Relaxed structures: I4/mmm Pt2Si(112) on Fm-3m CdO(100)

3 cells of Pt2Si(112) on 6 of CdO(100), with [1-31] along [011]; the film is strained by +1.6% and −4.0% in the plane and +1.5% along its normal. The learned potential PET-MAD placed the film on the substrate, for up to three pairs of terminations. DFT then relaxed up to 6 Å on each side of the interface, with the rest of the substrate held and the rest of the film rigid, and the same atoms of each slab alone.

The interface (60 Cd, 60 O, 36 Pt and 18 Si atoms), relaxed in r2SCAN+rVV10:
174
Lattice="6.6548 0 0 0 9.9822 0 0 0 48" pbc="T T F"
Cd 1.665 1.662 7.081
Cd 4.992 1.662 7.081
O 0 3.326 7.073
O 3.327 3.326 7.073
Cd 1.665 4.989 7.081
Cd 4.992 4.989 7.081
O 0 6.654 7.073
O 3.327 6.654 7.073
Cd 1.665 8.317 7.081
Cd 4.992 8.317 7.081
O 0 9.981 7.073
O 3.327 9.981 7.073
O 1.66 1.662 9.417
O 4.987 1.662 9.417
Cd 3.325 3.325 9.404
Cd 6.652 3.325 9.404
O 1.66 4.989 9.417
O 4.987 4.989 9.417
Cd 3.325 6.652 9.404
Cd 6.652 6.652 9.404
O 1.66 8.317 9.417
O 4.987 8.317 9.417
Cd 3.325 9.98 9.404
Cd 6.652 9.98 9.404
O 0 0 11.745
O 3.327 0 11.745
Cd 1.664 1.664 11.745
Cd 4.991 1.664 11.745
O 0 3.327 11.745
O 3.327 3.327 11.745
Cd 1.664 4.991 11.745
Cd 4.991 4.991 11.745
O 0 6.655 11.745
O 3.327 6.655 11.745
Cd 1.664 8.319 11.745
Cd 4.991 8.319 11.745
Cd 0 0 14.098
Cd 3.327 0 14.098
O 1.664 1.664 14.098
O 4.991 1.664 14.098
Cd 0 3.327 14.098
Cd 3.327 3.327 14.098
O 1.664 4.991 14.098
O 4.991 4.991 14.098
Cd 0 6.655 14.098
Cd 3.327 6.655 14.098
O 1.664 8.319 14.098
O 4.991 8.319 14.098
O 0 0 16.451
O 3.327 0 16.451
Cd 1.664 1.664 16.451
Cd 4.991 1.664 16.451
O 0 3.327 16.451
O 3.327 3.327 16.451
Cd 1.664 4.991 16.451
Cd 4.991 4.991 16.451
O 0 6.655 16.451
O 3.327 6.655 16.451
Cd 1.664 8.319 16.451
Cd 4.991 8.319 16.451
Cd 0 0 18.803
Cd 3.327 0 18.803
O 1.664 1.664 18.803
O 4.991 1.664 18.803
Cd 0 3.327 18.803
Cd 3.327 3.327 18.803
O 1.664 4.991 18.803
O 4.991 4.991 18.803
Cd 0 6.655 18.803
Cd 3.327 6.655 18.803
O 1.664 8.319 18.803
O 4.991 8.319 18.803
O 0 0 21.156
O 3.327 0 21.156
Cd 1.664 1.664 21.156
Cd 4.991 1.664 21.156
O 0 3.327 21.156
O 3.327 3.327 21.156
Cd 1.664 4.991 21.156
Cd 4.991 4.991 21.156
O 0 6.655 21.156
O 3.327 6.655 21.156
Cd 1.664 8.319 21.156
Cd 4.991 8.319 21.156
Cd 0 0 23.509
Cd 3.327 0 23.509
O 1.664 1.664 23.509
O 4.991 1.664 23.509
Cd 0 3.327 23.509
Cd 3.327 3.327 23.509
O 1.664 4.991 23.509
O 4.991 4.991 23.509
Cd 0 6.655 23.509
Cd 3.327 6.655 23.509
O 1.664 8.319 23.509
O 4.991 8.319 23.509
Cd 1.66 1.663 25.822
Cd 1.651 5.008 25.802
Cd 4.989 4.987 25.81
O 6.61 6.607 25.85
Cd 1.674 8.319 25.787
Cd 4.987 8.302 25.78
O 0.022 0.065 25.888
O 3.334 0.077 25.906
Cd 5.009 1.669 25.87
O 3.342 3.308 25.875
O 3.36 6.593 25.888
O 6.634 3.317 25.958
O 1.611 5.017 28.041
O 5.026 8.237 27.986
O 1.653 8.358 27.985
Cd 3.252 3.379 28.123
Cd 0.038 6.693 28.189
Cd 3.467 9.82 28.218
Cd 6.611 9.917 28.217
O 5.084 1.779 28.301
Cd 0.049 3.394 28.337
Cd 3.209 6.737 28.317
O 1.773 1.651 28.454
O 4.857 4.843 28.646
Si 2.069 1.519 30.135
Si 4.628 4.92 30.341
Pt 4.452 1.64 30.497
Pt 2.452 8.951 30.749
Pt 0.198 5.627 30.846
Pt 4.614 7.265 30.79
Pt 0.193 0.421 30.936
Si 0.232 8.034 30.872
Pt 2.669 3.707 30.971
Pt 5.559 3.873 32.587
Si 5.568 1.461 32.69
Pt 3.387 0.585 32.812
Pt 1.188 2.244 32.788
Si 1.214 4.675 32.75
Pt 3.453 5.616 32.778
Si 3.451 8.097 32.761
Pt 1.25 7.24 32.888
Pt 5.657 8.912 32.888
Si 4.566 4.745 34.728
Pt 0.084 0.618 34.82
Si 2.318 1.455 34.795
Pt 4.569 2.302 34.79
Pt 2.318 3.926 34.804
Pt 0.118 5.573 34.809
Pt 4.527 7.229 34.832
Si 0.109 8.087 34.849
Pt 2.347 8.952 34.839
Pt 3.429 0.611 36.848
Pt 5.648 3.938 36.848
Pt 1.211 7.265 36.848
Si 5.667 1.449 36.858
Pt 1.248 2.293 36.85
Si 1.23 4.777 36.858
Pt 3.467 5.621 36.85
Si 3.449 8.104 36.858
Pt 5.685 8.948 36.85
Pt 0.132 0.636 38.866
Si 2.364 1.479 38.948
Pt 4.596 2.33 38.869
Pt 2.35 3.964 38.866
Si 4.582 4.806 38.948
Pt 0.16 5.657 38.869
Pt 4.568 7.291 38.866
Si 0.145 8.133 38.948
Pt 2.378 8.985 38.869
Pt 3.501 0.629 40.869
Pt 1.28 2.354 40.883
Pt 5.72 3.956 40.869
Pt 3.498 5.681 40.883
Pt 1.283 7.284 40.869
Pt 5.716 9.008 40.883
Si 5.715 1.495 40.971
Si 1.279 4.822 40.971
Si 3.497 8.15 40.971

The strained slab of I4/mmm Pt2Si(112) alone (36 Pt and 18 Si atoms), relaxed in r2SCAN+rVV10:
54
Lattice="6.6548 0 0 0 9.9822 0 0 0 24" pbc="T T F"
Si 2.333 1.442 6.845
Si 4.551 4.769 6.845
Si 0.115 8.096 6.845
Pt 0.125 0.571 6.965
Pt 4.541 2.313 6.966
Pt 2.343 3.899 6.965
Pt 0.104 5.64 6.966
Pt 4.561 7.226 6.965
Pt 2.323 8.968 6.966
Si 5.665 1.446 8.897
Si 1.228 4.774 8.897
Si 3.447 8.101 8.897
Pt 3.439 0.608 8.958
Pt 1.237 2.283 8.958
Pt 5.657 3.935 8.958
Pt 3.455 5.611 8.959
Pt 1.22 7.263 8.958
Pt 5.673 8.938 8.958
Pt 0.108 0.612 10.979
Si 2.343 1.453 10.963
Pt 4.579 2.292 10.98
Pt 2.327 3.94 10.979
Si 4.561 4.78 10.963
Pt 0.142 5.619 10.98
Pt 4.545 7.267 10.979
Si 0.125 8.108 10.963
Pt 2.361 8.947 10.98
Pt 3.44 0.62 13.014
Si 5.678 1.458 13.025
Pt 1.259 2.302 13.017
Pt 5.658 3.947 13.014
Si 1.241 4.786 13.025
Pt 3.477 5.63 13.017
Pt 1.222 7.274 13.014
Si 3.459 8.113 13.025
Pt 5.696 8.957 13.017
Pt 0.142 0.645 15.033
Pt 4.607 2.339 15.036
Pt 2.36 3.973 15.033
Pt 0.171 5.666 15.036
Pt 4.579 7.3 15.033
Pt 2.389 8.994 15.036
Si 2.374 1.488 15.115
Si 4.592 4.815 15.115
Si 0.156 8.143 15.115
Pt 3.512 0.638 17.036
Pt 1.291 2.363 17.05
Pt 5.73 3.966 17.036
Pt 3.509 5.69 17.05
Pt 1.294 7.293 17.036
Pt 5.727 9.018 17.05
Si 5.726 1.504 17.138
Si 1.289 4.831 17.138
Si 3.508 8.159 17.138
